Relaxed structures from a DFT study of CH3CH(CH3)NC adsorbed on Ni(111)

They can include metastable forms and reference structures, such as a clean host or a free molecule. Learned potentials proposed many of the starting structures, and made any amorphous part.

A slab (C4H7NNi64, net moment 38.5 μB), relaxed in rev-vdW-DF2 with the first 32 atoms held:
76
Lattice="9.8909 0 0 -4.9455 8.5658 0 0 0 25" pbc="T T F"
Ni 0 0 6
Ni 2.473 0 6
Ni 4.946 0 6
Ni 7.418 0 6
Ni -1.236 2.141 6
Ni 1.236 2.141 6
Ni 3.709 2.141 6
Ni 6.182 2.141 6
Ni -2.473 4.283 6
Ni 0 4.283 6
Ni 2.473 4.283 6
Ni 4.946 4.283 6
Ni -3.709 6.424 6
Ni -1.236 6.424 6
Ni 1.236 6.424 6
Ni 3.709 6.424 6
Ni 0 1.428 8.019
Ni 2.473 1.428 8.019
Ni 4.946 1.428 8.019
Ni 7.418 1.428 8.019
Ni -1.236 3.569 8.019
Ni 1.236 3.569 8.019
Ni 3.709 3.569 8.019
Ni 6.182 3.569 8.019
Ni -2.473 5.71 8.019
Ni 0 5.71 8.019
Ni 2.473 5.71 8.019
Ni 4.946 5.71 8.019
Ni -3.709 7.852 8.019
Ni -1.236 7.852 8.019
Ni 1.236 7.852 8.019
Ni 3.709 7.852 8.019
Ni 1.242 0.712 10.032
Ni 3.713 0.714 10.034
Ni 6.186 0.713 10.03
Ni 8.66 0.713 10.03
Ni 4.94 2.847 10.045
Ni 0.007 2.851 10.033
Ni 2.479 2.851 10.033
Ni 7.42 2.853 10.031
Ni -1.234 4.993 10.03
Ni 1.24 4.991 10.031
Ni 3.715 4.991 10.031
Ni 6.184 4.992 10.032
Ni -2.468 7.141 10.033
Ni 0.002 7.135 10.03
Ni 2.477 7.135 10.033
Ni 4.952 7.136 10.03
Ni -1.234 2.14 12.027
Ni 6.186 2.138 12.029
Ni -2.47 4.28 12.031
Ni 0 4.282 12.026
Ni 2.477 4.307 12.024
Ni 4.95 4.279 12.03
Ni -3.705 6.42 12.027
Ni -1.231 6.417 12.026
Ni 1.241 6.421 12.031
Ni 3.717 6.421 12.031
Ni 0.03 8.549 12.024
Ni 2.48 8.564 12.031
Ni 4.928 8.55 12.025
Ni 1.229 2.148 12.067
Ni 3.716 2.139 12.123
Ni -2.465 8.546 12.071
C 2.491 1.435 13.389
N 2.351 1.358 14.608
H 0.586 0.293 14.802
C 1.32 0.795 15.469
H 0.171 2.64 15.511
H -2.516 7.527 15.82
C 0.619 1.927 16.218
C -3 8.326 16.399
H -0.179 1.513 16.851
H 1.333 2.467 16.857
H 2.698 0.229 17.048
H -3.78 7.876 17.03

A slab (C4H7NNi64, net moment 38.5 μB), relaxed in rev-vdW-DF2 with the first 32 atoms held:
76
Lattice="9.8909 0 0 -4.9455 8.5658 0 0 0 25" pbc="T T F"
Ni 0 0 6
Ni 2.473 0 6
Ni 4.946 0 6
Ni 7.418 0 6
Ni -1.236 2.141 6
Ni 1.236 2.141 6
Ni 3.709 2.141 6
Ni 6.182 2.141 6
Ni -2.473 4.283 6
Ni 0 4.283 6
Ni 2.473 4.283 6
Ni 4.946 4.283 6
Ni -3.709 6.424 6
Ni -1.236 6.424 6
Ni 1.236 6.424 6
Ni 3.709 6.424 6
Ni 0 1.428 8.019
Ni 2.473 1.428 8.019
Ni 4.946 1.428 8.019
Ni 7.418 1.428 8.019
Ni -1.236 3.569 8.019
Ni 1.236 3.569 8.019
Ni 3.709 3.569 8.019
Ni 6.182 3.569 8.019
Ni -2.473 5.71 8.019
Ni 0 5.71 8.019
Ni 2.473 5.71 8.019
Ni 4.946 5.71 8.019
Ni -3.709 7.852 8.019
Ni -1.236 7.852 8.019
Ni 1.236 7.852 8.019
Ni 3.709 7.852 8.019
Ni 1.242 0.714 10.032
Ni 3.713 0.713 10.033
Ni 6.186 0.714 10.028
Ni 8.661 0.715 10.029
Ni 0.012 2.849 10.042
Ni 2.477 2.85 10.037
Ni 4.943 2.849 10.039
Ni 7.424 2.854 10.03
Ni -1.232 4.993 10.03
Ni 1.24 4.992 10.03
Ni 3.715 4.992 10.03
Ni 6.187 4.994 10.031
Ni -2.467 7.142 10.033
Ni 0.003 7.135 10.028
Ni 2.478 7.136 10.032
Ni 4.953 7.137 10.03
Ni -1.233 2.141 12.028
Ni 6.19 2.14 12.026
Ni -2.467 4.282 12.031
Ni 0.003 4.283 12.028
Ni 2.478 4.309 12.024
Ni 4.954 4.285 12.028
Ni -3.702 6.422 12.025
Ni -1.231 6.423 12.024
Ni 1.241 6.423 12.03
Ni 3.717 6.423 12.03
Ni 0.03 8.55 12.02
Ni 2.479 8.565 12.03
Ni 4.927 8.552 12.021
Ni 1.24 2.144 12.105
Ni 3.726 2.15 12.092
Ni -2.467 8.554 12.08
C 2.461 1.415 13.404
N 2.517 1.443 14.626
H -0.338 8.254 14.773
H -2.717 7.305 14.897
H 4.999 1.217 15.607
C 4.399 0.298 15.668
C 2.903 0.619 15.751
C -2.908 7.921 15.79
H -3.977 8.175 15.813
H -0.239 8.294 16.557
H 2.713 1.214 16.659
H -2.664 7.331 16.686

A slab (C4H7NNi64, net moment 38.5 μB), relaxed in rev-vdW-DF2 with the first 32 atoms held:
76
Lattice="9.8909 0 0 -4.9455 8.5658 0 0 0 25" pbc="T T F"
Ni 0 0 6
Ni 2.473 0 6
Ni 4.946 0 6
Ni 7.418 0 6
Ni -1.236 2.141 6
Ni 1.236 2.141 6
Ni 3.709 2.141 6
Ni 6.182 2.141 6
Ni -2.473 4.283 6
Ni 0 4.283 6
Ni 2.473 4.283 6
Ni 4.946 4.283 6
Ni -3.709 6.424 6
Ni -1.236 6.424 6
Ni 1.236 6.424 6
Ni 3.709 6.424 6
Ni 0 1.428 8.019
Ni 2.473 1.428 8.019
Ni 4.946 1.428 8.019
Ni 7.418 1.428 8.019
Ni -1.236 3.569 8.019
Ni 1.236 3.569 8.019
Ni 3.709 3.569 8.019
Ni 6.182 3.569 8.019
Ni -2.473 5.71 8.019
Ni 0 5.71 8.019
Ni 2.473 5.71 8.019
Ni 4.946 5.71 8.019
Ni -3.709 7.852 8.019
Ni -1.236 7.852 8.019
Ni 1.236 7.852 8.019
Ni 3.709 7.852 8.019
Ni 1.237 0.71 10.033
Ni 3.715 0.712 10.031
Ni 6.192 0.709 10.038
Ni 8.658 0.712 10.027
Ni -0.001 2.848 10.037
Ni 7.425 2.85 10.036
Ni 2.475 2.852 10.029
Ni 4.952 2.852 10.029
Ni -1.232 4.993 10.031
Ni 1.242 4.995 10.031
Ni 3.713 4.997 10.029
Ni 6.185 4.994 10.031
Ni -2.469 7.136 10.03
Ni 0.007 7.137 10.031
Ni 2.479 7.144 10.039
Ni 4.949 7.14 10.032
Ni 3.713 2.138 12.03
Ni 1.265 2.151 12.021
Ni 6.162 2.153 12.022
Ni -2.467 4.286 12.028
Ni 0.004 4.285 12.027
Ni 2.477 4.281 12.03
Ni 4.95 4.281 12.03
Ni -3.7 6.422 12.026
Ni -1.231 6.422 12.032
Ni 1.238 6.422 12.028
Ni 3.715 6.395 12.021
Ni -2.466 8.56 12.026
Ni 0.003 8.561 12.029
Ni -1.233 2.15 12.088
Ni -4.931 8.558 12.079
Ni 2.475 8.561 12.106
C 8.665 0.696 13.403
N 8.659 0.749 14.626
H 1.347 1.637 14.796
H -4.016 7.676 14.93
H 0.231 2.766 15.612
C 0.707 1.778 15.683
C -0.34 0.664 15.761
H 4.47 7.052 15.836
C 5.24 7.836 15.816
H 1.344 1.754 16.579
H 8.932 0.814 16.661
H -4.03 7.746 16.719

A slab (C4H7NNi64, net moment 38.5 μB), relaxed in rev-vdW-DF2 with the first 32 atoms held:
76
Lattice="9.8909 0 0 -4.9455 8.5658 0 0 0 25" pbc="T T F"
Ni 0 0 6
Ni 2.473 0 6
Ni 4.946 0 6
Ni 7.418 0 6
Ni -1.236 2.141 6
Ni 1.236 2.141 6
Ni 3.709 2.141 6
Ni 6.182 2.141 6
Ni -2.473 4.283 6
Ni 0 4.283 6
Ni 2.473 4.283 6
Ni 4.946 4.283 6
Ni -3.709 6.424 6
Ni -1.236 6.424 6
Ni 1.236 6.424 6
Ni 3.709 6.424 6
Ni 0 1.428 8.019
Ni 2.473 1.428 8.019
Ni 4.946 1.428 8.019
Ni 7.418 1.428 8.019
Ni -1.236 3.569 8.019
Ni 1.236 3.569 8.019
Ni 3.709 3.569 8.019
Ni 6.182 3.569 8.019
Ni -2.473 5.71 8.019
Ni 0 5.71 8.019
Ni 2.473 5.71 8.019
Ni 4.946 5.71 8.019
Ni -3.709 7.852 8.019
Ni -1.236 7.852 8.019
Ni 1.236 7.852 8.019
Ni 3.709 7.852 8.019
Ni 1.237 0.71 10.032
Ni 3.715 0.713 10.031
Ni 6.192 0.709 10.039
Ni 8.658 0.712 10.027
Ni -0.001 2.848 10.037
Ni 7.426 2.85 10.036
Ni 2.475 2.852 10.029
Ni 4.952 2.852 10.029
Ni -1.232 4.993 10.031
Ni 1.242 4.995 10.031
Ni 3.713 4.997 10.029
Ni 6.186 4.994 10.031
Ni -2.469 7.136 10.03
Ni 0.007 7.137 10.031
Ni 2.48 7.144 10.039
Ni 4.949 7.14 10.032
Ni 3.714 2.138 12.03
Ni 1.266 2.151 12.02
Ni 6.162 2.153 12.022
Ni -2.467 4.286 12.027
Ni 0.005 4.285 12.027
Ni 2.477 4.281 12.03
Ni 4.951 4.281 12.03
Ni -3.699 6.421 12.026
Ni -1.231 6.422 12.032
Ni 1.239 6.422 12.028
Ni 3.716 6.395 12.021
Ni -2.465 8.56 12.026
Ni 0.004 8.561 12.029
Ni -1.232 2.15 12.087
Ni -4.93 8.557 12.077
Ni 2.476 8.562 12.107
C 8.667 0.696 13.403
N 8.668 0.75 14.626
H 1.329 1.723 14.771
H -3.95 7.75 14.911
H 0.183 2.815 15.595
C 0.693 1.844 15.663
C -0.317 0.696 15.752
H 4.567 7.081 15.831
C 5.309 7.89 15.803
H 1.338 1.841 16.554
H 8.96 0.827 16.659
H -3.949 7.822 16.7

A slab (C4H7NNi64, net moment 38.6 μB), relaxed in rev-vdW-DF2 with the first 32 atoms held:
76
Lattice="9.8909 0 0 -4.9455 8.5658 0 0 0 25" pbc="T T F"
Ni 0 0 6
Ni 2.473 0 6
Ni 4.946 0 6
Ni 7.418 0 6
Ni -1.236 2.141 6
Ni 1.236 2.141 6
Ni 3.709 2.141 6
Ni 6.182 2.141 6
Ni -2.473 4.283 6
Ni 0 4.283 6
Ni 2.473 4.283 6
Ni 4.946 4.283 6
Ni -3.709 6.424 6
Ni -1.236 6.424 6
Ni 1.236 6.424 6
Ni 3.709 6.424 6
Ni 0 1.428 8.019
Ni 2.473 1.428 8.019
Ni 4.946 1.428 8.019
Ni 7.418 1.428 8.019
Ni -1.236 3.569 8.019
Ni 1.236 3.569 8.019
Ni 3.709 3.569 8.019
Ni 6.182 3.569 8.019
Ni -2.473 5.71 8.019
Ni 0 5.71 8.019
Ni 2.473 5.71 8.019
Ni 4.946 5.71 8.019
Ni -3.709 7.852 8.019
Ni -1.236 7.852 8.019
Ni 1.236 7.852 8.019
Ni 3.709 7.852 8.019
Ni 1.243 0.715 10.035
Ni 3.713 0.714 10.034
Ni 6.186 0.711 10.031
Ni 8.661 0.711 10.032
Ni 0.007 2.853 10.031
Ni 2.477 2.855 10.023
Ni 4.947 2.852 10.031
Ni 7.423 2.854 10.03
Ni -1.229 4.994 10.029
Ni 1.247 4.989 10.042
Ni 3.707 4.987 10.042
Ni 6.183 4.993 10.03
Ni -2.469 7.136 10.029
Ni 0.005 7.133 10.032
Ni 2.477 7.132 10.032
Ni 4.949 7.133 10.033
Ni 6.193 2.133 12.026
Ni 8.654 2.135 12.027
Ni -2.468 4.279 12.03
Ni -0.019 4.294 12.022
Ni 4.974 4.292 12.023
Ni -3.705 6.422 12.031
Ni -1.231 6.422 12.031
Ni 1.243 6.422 12.031
Ni 3.712 6.421 12.03
Ni -2.467 8.535 12.025
Ni 0.01 8.561 12.028
Ni 2.479 8.56 12.033
Ni 4.948 8.56 12.029
Ni 1.225 2.131 12.064
Ni 3.73 2.131 12.063
Ni 2.479 4.278 12.125
C 2.478 2.856 13.386
N 2.479 2.683 14.602
H 2.453 0.618 14.764
C 2.476 1.495 15.447
H 4.642 1.447 15.607
H 0.316 1.507 15.678
C 1.216 1.49 16.308
C 3.763 1.455 16.267
H 3.78 0.546 16.885
H 1.194 0.582 16.927
H 3.828 2.333 16.926
H 1.198 2.369 16.97
